Relaxed structures from a DFT study of one Y atom on free-standing monolayer 1H-WS2 with a vacancy of one W and all its six S neighbours

They can include metastable forms and reference structures, such as a clean host or a free molecule. Learned potentials proposed many of the starting structures, and made any amorphous part.

A slab (S48W26Y, net moment 1 μB), relaxed in r2SCAN+rVV10:
75
Lattice="14.2655 8.2362 0 -14.2655 8.2362 0 0 0 17" pbc="T T F"
S -1.551 4.514 6.927
S 1.548 4.516 6.926
S -9.581 7.32 6.926
S 9.583 7.323 6.928
S -3.133 12.875 6.928
S 3.133 12.873 6.927
S -2.958 1.708 6.951
S 2.949 1.703 6.954
S -4.712 4.516 6.969
S 4.711 4.515 6.969
S -7.904 4.563 6.952
S 7.904 4.564 6.952
S -6.342 7.305 6.96
S -3.156 7.329 6.96
S -0.001 7.347 6.952
S 3.155 7.329 6.96
S 6.342 7.305 6.96
S -8 10.06 6.969
S -4.769 10.077 6.96
S -1.556 10.135 6.969
S 1.554 10.135 6.969
S 4.768 10.076 6.96
S 7.998 10.059 6.969
S 0 13.058 6.951
W -4.63 2.673 8.512
W -1.383 2.705 8.468
W 1.377 2.706 8.466
W 4.624 2.671 8.508
W -9.526 5.499 8.495
W -6.316 5.464 8.516
W -3.14 5.468 8.506
W -0.001 5.474 8.495
W 3.139 5.467 8.504
W 6.314 5.464 8.516
W 9.525 5.5 8.496
W -11.233 8.077 8.465
W 11.234 8.083 8.469
W -7.963 8.222 8.504
W -4.756 8.237 8.518
W 4.755 8.236 8.518
W 7.961 8.222 8.506
W -1.575 8.272 8.517
W 1.574 8.272 8.516
W -6.377 10.974 8.516
W -3.165 11.021 8.506
W 3.164 11.02 8.506
W 6.375 10.973 8.517
W -0.001 11.127 8.512
W -1.649 13.925 8.468
W 1.65 13.924 8.467
Y 0.001 0.001 9.562
S -1.539 4.486 10.046
S 1.538 4.485 10.044
S -9.613 7.327 10.044
S 9.613 7.327 10.046
S -3.114 12.899 10.046
S 3.114 12.898 10.046
S -2.84 1.64 10.07
S 2.824 1.631 10.074
S -4.699 4.517 10.064
S 4.696 4.514 10.061
S -7.922 4.574 10.066
S 7.921 4.574 10.066
S -6.355 7.311 10.069
S -3.155 7.316 10.07
S -0.001 7.326 10.066
S 3.153 7.315 10.069
S 6.353 7.31 10.07
S -8.008 10.048 10.061
S 8.005 10.047 10.064
S -4.759 10.084 10.07
S -1.563 10.146 10.064
S 1.561 10.146 10.064
S 4.758 10.083 10.07
S 0 13.194 10.07

A slab (S48W26, net moment 2 μB), relaxed in r2SCAN+rVV10:
74
Lattice="14.2655 8.2362 0 -14.2655 8.2362 0 0 0 17" pbc="T T F"
S -1.54 4.517 6.921
S 1.546 4.527 6.917
S 4.703 4.504 6.949
S -9.575 7.29 6.926
S -6.349 7.287 6.942
S -3.159 7.303 6.943
S 0 7.338 6.94
S 3.159 7.313 6.943
S 6.344 7.291 6.943
S 9.566 7.282 6.922
S -4.771 10.051 6.943
S -1.566 10.117 6.949
S 4.764 10.061 6.942
S -6.372 12.774 6.94
S -3.164 12.84 6.917
S 6.365 12.778 6.941
S 3.148 12.854 6.926
S -4.703 4.495 6.952
S -11.368 9.898 6.986
S 11.384 9.88 6.995
S -8.006 10.032 6.952
S 8.003 10.032 6.951
S 1.557 10.124 6.952
S -0.007 13.103 6.986
W -1.354 2.797 8.5
W 1.369 2.807 8.5
W -6.308 5.447 8.5
W 6.306 5.449 8.5
W -3.14 5.453 8.5
W 0.004 5.485 8.5
W 3.144 5.463 8.5
W -11.161 8.017 8.5
W 11.15 7.981 8.5
W -7.959 8.198 8.5
W -4.76 8.213 8.5
W 4.756 8.222 8.5
W 7.956 8.199 8.5
W -1.583 8.257 8.5
W 1.581 8.261 8.5
W -9.628 10.905 8.5
W -6.381 10.943 8.5
W 6.377 10.946 8.5
W 9.626 10.895 8.5
W -3.176 10.988 8.5
W 3.169 11.001 8.5
W -0.01 11.092 8.5
W -4.766 13.697 8.5
W 4.757 13.707 8.5
W -1.763 13.855 8.5
W 1.725 13.864 8.5
S -4.703 4.495 10.049
S -11.368 9.898 10.014
S 11.384 9.88 10.005
S -8.006 10.032 10.048
S 8.003 10.032 10.049
S 1.557 10.125 10.048
S -0.007 13.103 10.014
S -1.54 4.517 10.078
S 1.546 4.527 10.083
S 4.703 4.504 10.051
S -9.575 7.29 10.074
S -6.349 7.287 10.058
S -3.159 7.304 10.057
S 0 7.338 10.06
S 3.159 7.313 10.057
S 6.344 7.291 10.057
S 9.566 7.281 10.078
S -4.771 10.051 10.057
S -1.566 10.118 10.051
S 4.764 10.061 10.058
S -6.372 12.774 10.06
S -3.164 12.84 10.083
S 6.365 12.778 10.059
S 3.148 12.854 10.074
